Relaxed structures: R-3m Cs2O(0001) on Pm-3m BaSnO3(100)

6 cells of Cs2O(0001) on 5 of BaSnO3(100), with [1-210] along [010]; the film is strained by −0.8% and −4.5% in the plane and +3.4% along its normal. The learned potential PET-MAD placed the film on the substrate, for up to three pairs of terminations. DFT then relaxed up to 6 Å on each side of the interface, with the rest of the substrate held and the rest of the film rigid, and the same atoms of each slab alone.

The interface (25 Ba, 36 Cs, 93 O and 25 Sn atoms), relaxed in r2SCAN+rVV10:
179
Lattice="4.1233 0 0 0 20.6164 0 0 0 51.2" pbc="T T F"
O 2.059 2.06 6.715
O 2.059 6.183 6.715
O 2.059 10.307 6.715
O 2.059 14.43 6.715
O 2.059 18.553 6.715
Ba 0.001 -0.001 6.839
Ba 0.001 4.122 6.839
Ba 0.001 8.245 6.839
Ba 0.001 12.369 6.839
Ba 0.001 16.492 6.839
O 2.062 -0.002 8.776
O 0 2.06 8.775
Sn 2.061 2.059 8.754
O 2.062 4.122 8.776
O 0 6.183 8.775
Sn 2.061 6.183 8.754
O 2.062 8.245 8.776
O 0 10.307 8.775
Sn 2.061 10.306 8.754
O 2.062 12.368 8.776
O 0 14.43 8.775
Sn 2.061 14.429 8.754
O 2.062 16.491 8.776
O 0 18.553 8.775
Sn 2.061 18.552 8.754
O 2.061 2.062 10.825
O 2.061 6.185 10.825
O 2.061 10.309 10.825
O 2.061 14.432 10.825
O 2.061 18.555 10.825
Ba 4.121 4.12 10.854
Ba 4.121 8.244 10.854
Ba 4.121 12.367 10.854
Ba 4.121 16.49 10.854
Ba 4.121 20.614 10.854
O 2.062 0 12.888
O 0 2.062 12.888
Sn 2.062 2.062 12.888
O 2.062 4.123 12.888
O 0 6.185 12.888
Sn 2.062 6.185 12.888
O 2.062 8.246 12.888
O 0 10.308 12.888
Sn 2.062 10.308 12.888
O 2.062 12.37 12.888
O 0 14.431 12.888
Sn 2.062 14.431 12.888
O 2.062 16.493 12.888
O 0 18.555 12.888
Sn 2.062 18.555 12.888
Ba 0 0 14.95
O 2.062 2.062 14.95
Ba 0 4.123 14.95
O 2.062 6.185 14.95
Ba 0 8.246 14.95
O 2.062 10.308 14.95
Ba 0 12.37 14.95
O 2.062 14.431 14.95
Ba 0 16.493 14.95
O 2.062 18.555 14.95
O 2.062 0 17.011
O 0 2.062 17.011
Sn 2.062 2.062 17.011
O 2.062 4.123 17.011
O 0 6.185 17.011
Sn 2.062 6.185 17.011
O 2.062 8.246 17.011
O 0 10.308 17.011
Sn 2.062 10.308 17.011
O 2.062 12.37 17.011
O 0 14.431 17.011
Sn 2.062 14.431 17.011
O 2.062 16.493 17.011
O 0 18.555 17.011
Sn 2.062 18.555 17.011
Ba 0 0 19.073
O 2.062 2.062 19.073
Ba 0 4.123 19.073
O 2.062 6.185 19.073
Ba 0 8.246 19.073
O 2.062 10.308 19.073
Ba 0 12.37 19.073
O 2.062 14.431 19.073
Ba 0 16.493 19.073
O 2.062 18.555 19.073
O 0 2.063 21.141
Sn 2.062 2.064 21.122
O 2.062 4.127 21.141
Sn 2.062 6.187 21.128
O 0 10.307 21.143
Sn 2.062 10.309 21.126
O 2.062 12.371 21.15
Sn 2.061 14.431 21.126
O 4.123 14.433 21.149
O 2.062 16.491 21.142
O 0 18.555 21.144
Sn 2.062 18.552 21.125
O 2.062 0 21.155
O 0 6.184 21.151
O 2.062 8.246 21.154
O 2.062 2.097 23.177
Ba 0.001 4.129 23.235
O 2.062 6.172 23.197
O 2.062 10.315 23.184
Ba 4.123 12.372 23.25
O 2.06 14.442 23.192
Ba 4.122 16.489 23.243
O 2.062 18.521 23.185
Ba 0.001 20.614 23.235
Ba 0.001 8.249 23.253
O 2.062 0.007 25.224
Sn 2.063 2.061 25.191
Sn 2.062 6.181 25.219
Sn 2.064 10.312 25.203
Sn 2.057 14.437 25.213
Sn 2.063 18.556 25.204
O 0.001 2.057 25.314
O 0.001 6.167 25.338
O 2.063 8.252 25.317
O 0.001 10.309 25.273
O 2.061 12.37 25.336
O 4.12 14.443 25.314
O 0.001 18.57 25.318
O 2.065 4.112 25.366
O 2.062 16.496 25.378
Cs 0.086 3.795 28.093
Cs 0.116 17.118 28.249
Cs 2.234 0.049 28.359
Cs 2.201 7.174 28.528
Cs 0.138 10.449 28.522
Cs 2.255 13.721 28.606
O 2.176 2.445 29.799
O 0.154 19.543 30.034
O 0.13 5.966 30.139
O 2.202 16.091 30.074
O 2.214 9.321 30.187
O 0.144 12.706 30.29
Cs 0.132 1.363 31.32
Cs 2.189 4.674 31.43
Cs 2.205 18.443 31.474
Cs 0.152 15.089 31.62
Cs 0.147 8.176 31.684
Cs 2.199 11.571 31.733
Cs 2.203 2.389 35.054
Cs 0.142 5.824 35.054
Cs 2.203 9.261 35.054
Cs 0.142 12.697 35.054
Cs 2.203 16.133 35.054
Cs 0.142 19.569 35.054
O 0.148 1.256 36.614
O 2.21 4.692 36.614
O 0.148 8.128 36.614
O 2.21 11.564 36.614
O 0.148 15 36.614
O 2.21 18.436 36.614
Cs 2.205 0.115 38.175
Cs 0.144 3.551 38.175
Cs 2.205 6.987 38.175
Cs 0.144 10.423 38.175
Cs 2.205 13.859 38.175
Cs 0.144 17.295 38.175
Cs 0.157 1.23 41.63
Cs 2.218 4.666 41.63
Cs 0.157 8.102 41.63
Cs 2.218 11.538 41.63
Cs 0.157 14.974 41.63
Cs 2.218 18.41 41.63
O 2.218 0.124 43.147
O 0.157 3.56 43.147
O 2.218 6.997 43.147
O 0.157 10.432 43.147
O 2.218 13.869 43.147
O 0.157 17.305 43.147
Cs 2.222 2.409 44.729
Cs 0.16 5.845 44.729
Cs 2.222 9.281 44.729
Cs 0.16 12.717 44.729
Cs 2.222 16.153 44.729
Cs 0.16 19.589 44.729

The strained slab of R-3m Cs2O(0001) alone (36 Cs and 18 O atoms), relaxed in r2SCAN+rVV10:
54
Lattice="4.1233 0 0 0 20.6164 0 0 0 30.24" pbc="T T F"
Cs 2.215 0.142 6.979
Cs 0.156 3.589 6.98
Cs 2.215 7.02 7.014
Cs 0.152 10.454 7.032
Cs 2.213 13.883 7.026
Cs 0.155 17.322 6.997
O 2.217 2.449 8.527
O 0.153 19.634 8.54
O 0.154 5.88 8.56
O 2.214 9.318 8.582
O 0.152 12.76 8.589
O 2.215 16.199 8.56
Cs 0.157 1.324 10.085
Cs 2.218 4.738 10.103
Cs 0.154 8.177 10.127
Cs 2.216 11.623 10.137
Cs 0.153 15.076 10.121
Cs 2.217 18.511 10.1
Cs 2.211 2.405 13.571
Cs 0.149 5.841 13.571
Cs 2.211 9.277 13.571
Cs 0.149 12.713 13.571
Cs 2.211 16.149 13.571
Cs 0.149 19.585 13.571
O 0.156 1.272 15.131
O 2.218 4.708 15.131
O 0.156 8.144 15.131
O 2.218 11.58 15.131
O 0.156 15.016 15.131
O 2.218 18.452 15.131
Cs 2.213 0.131 16.692
Cs 0.152 3.567 16.692
Cs 2.213 7.003 16.692
Cs 0.152 10.439 16.692
Cs 2.213 13.876 16.692
Cs 0.152 17.312 16.692
Cs 0.164 1.247 20.147
Cs 2.226 4.683 20.147
Cs 0.164 8.119 20.147
Cs 2.226 11.555 20.147
Cs 0.164 14.991 20.147
Cs 2.226 18.427 20.147
O 2.226 0.141 21.665
O 0.164 3.577 21.665
O 2.226 7.013 21.665
O 0.164 10.449 21.665
O 2.226 13.885 21.665
O 0.164 17.321 21.665
Cs 2.23 2.426 23.246
Cs 0.168 5.862 23.246
Cs 2.23 9.298 23.246
Cs 0.168 12.734 23.246
Cs 2.23 16.17 23.246
Cs 0.168 19.606 23.246

The interface (25 Ba, 36 Cs, 93 O and 25 Sn atoms), relaxed in r2SCAN+rVV10:
179
Lattice="4.1233 0 0 0 20.6164 0 0 0 51.2" pbc="T T F"
O 2.064 -0.002 6.639
O 4.122 2.059 6.639
O 2.064 4.122 6.639
O 4.122 6.182 6.639
O 2.064 8.245 6.639
O 4.122 10.306 6.639
O 2.064 12.368 6.639
O 4.122 14.429 6.639
O 2.064 16.491 6.639
O 4.122 18.552 6.639
Sn 2.06 2.06 6.658
Sn 2.06 6.184 6.658
Sn 2.06 10.307 6.658
Sn 2.06 14.43 6.658
Sn 2.06 18.553 6.658
Ba 4.122 4.12 8.63
Ba 4.122 8.243 8.63
Ba 4.122 12.366 8.63
Ba 4.122 16.49 8.63
Ba 4.122 20.613 8.63
O 2.062 2.061 8.684
O 2.062 6.184 8.684
O 2.062 10.307 8.684
O 2.062 14.43 8.684
O 2.062 18.554 8.684
O 2.064 -0.002 10.741
O 0.001 2.061 10.74
Sn 2.062 2.06 10.746
O 2.064 4.122 10.741
O 0.001 6.184 10.74
Sn 2.062 6.183 10.746
O 2.064 8.245 10.741
O 0.001 10.308 10.74
Sn 2.062 10.306 10.746
O 2.064 12.368 10.741
O 0.001 14.431 10.74
Sn 2.062 14.43 10.746
O 2.064 16.491 10.741
O 0.001 18.554 10.74
Sn 2.062 18.553 10.746
Ba 0 0 12.8
O 2.062 2.062 12.8
Ba 0 4.123 12.8
O 2.062 6.185 12.8
Ba 0 8.246 12.8
O 2.062 10.308 12.8
Ba 0 12.37 12.8
O 2.062 14.431 12.8
Ba 0 16.493 12.8
O 2.062 18.555 12.8
O 2.062 0 14.862
O 0 2.062 14.862
Sn 2.062 2.062 14.862
O 2.062 4.123 14.862
O 0 6.185 14.862
Sn 2.062 6.185 14.862
O 2.062 8.246 14.862
O 0 10.308 14.862
Sn 2.062 10.308 14.862
O 2.062 12.37 14.862
O 0 14.431 14.862
Sn 2.062 14.431 14.862
O 2.062 16.493 14.862
O 0 18.555 14.862
Sn 2.062 18.555 14.862
Ba 0 0 16.924
O 2.062 2.062 16.924
Ba 0 4.123 16.924
O 2.062 6.185 16.924
Ba 0 8.246 16.924
O 2.062 10.308 16.924
Ba 0 12.37 16.924
O 2.062 14.431 16.924
Ba 0 16.493 16.924
O 2.062 18.555 16.924
O 2.062 0 18.985
O 0 2.062 18.985
Sn 2.062 2.062 18.985
O 2.062 4.123 18.985
O 0 6.185 18.985
Sn 2.062 6.185 18.985
O 2.062 8.246 18.985
O 0 10.308 18.985
Sn 2.062 10.308 18.985
O 2.062 12.37 18.985
O 0 14.431 18.985
Sn 2.062 14.431 18.985
O 2.062 16.493 18.985
O 0 18.555 18.985
Sn 2.062 18.555 18.985
Ba 4.123 0.002 21.009
O 2.061 2.063 21.049
Ba 4.123 4.124 21.012
O 2.062 6.185 21.05
Ba 4.123 8.245 21.01
O 2.06 10.309 21.048
Ba 4.123 12.37 21.01
O 2.062 14.432 21.049
Ba 4.123 16.492 21.01
O 2.06 18.553 21.047
O 2.058 0 23.093
Sn 2.061 2.063 23.122
O 4.122 2.062 23.097
O 2.063 4.124 23.099
O 0 6.186 23.099
Sn 2.062 6.185 23.123
O 2.059 8.248 23.096
Sn 2.058 10.31 23.118
O 4.12 10.312 23.096
O 2.061 12.371 23.099
O 0.001 14.432 23.1
Sn 2.063 14.432 23.12
O 2.061 16.493 23.099
Sn 2.058 18.553 23.116
O 4.12 18.551 23.094
Ba 0.017 4.124 25.01
Ba 4.109 8.251 24.998
Ba 0.003 12.371 25.006
Ba 0.004 16.493 25.008
Ba 4.109 20.613 24.993
O 2.058 2.061 25.166
O 2.061 6.184 25.167
O 2.059 10.313 25.162
O 2.061 14.433 25.165
O 2.057 18.553 25.159
Cs 0.774 14.445 28.337
Cs 2.731 10.919 28.42
Cs 2.735 18.023 28.362
Cs 0.762 0.804 28.54
Cs 2.717 4.146 28.559
Cs 0.755 7.475 28.573
O 2.751 13.301 29.933
O 0.738 16.775 29.857
O 0.729 9.834 30.03
O 0.707 3.042 30.118
O 2.759 20.253 30.08
O 2.757 6.425 30.163
Cs 2.801 15.641 31.409
Cs 0.686 12.207 31.486
Cs 0.693 19.019 31.53
Cs 2.791 8.783 31.617
Cs 2.782 1.884 31.66
Cs 0.686 5.31 31.697
Cs 0.703 2.987 35.105
Cs 2.764 6.424 35.105
Cs 0.703 9.86 35.105
Cs 2.764 13.296 35.105
Cs 0.703 16.732 35.105
Cs 2.764 20.168 35.105
O 2.771 1.855 36.665
O 0.709 5.291 36.665
O 2.771 8.727 36.665
O 0.709 12.163 36.665
O 2.771 15.599 36.665
O 0.709 19.035 36.665
Cs 0.705 0.714 38.226
Cs 2.766 4.15 38.226
Cs 0.705 7.586 38.226
Cs 2.766 11.022 38.226
Cs 0.705 14.458 38.226
Cs 2.766 17.894 38.226
Cs 2.779 1.829 41.681
Cs 0.717 5.265 41.681
Cs 2.779 8.701 41.681
Cs 0.717 12.137 41.681
Cs 2.779 15.573 41.681
Cs 0.717 19.009 41.681
O 0.717 0.723 43.199
O 2.779 4.16 43.199
O 0.717 7.596 43.199
O 2.779 11.032 43.199
O 0.717 14.468 43.199
O 2.779 17.904 43.199
Cs 0.721 3.008 44.78
Cs 2.783 6.444 44.78
Cs 0.721 9.88 44.78
Cs 2.783 13.316 44.78
Cs 0.721 16.752 44.78
Cs 2.783 20.188 44.78
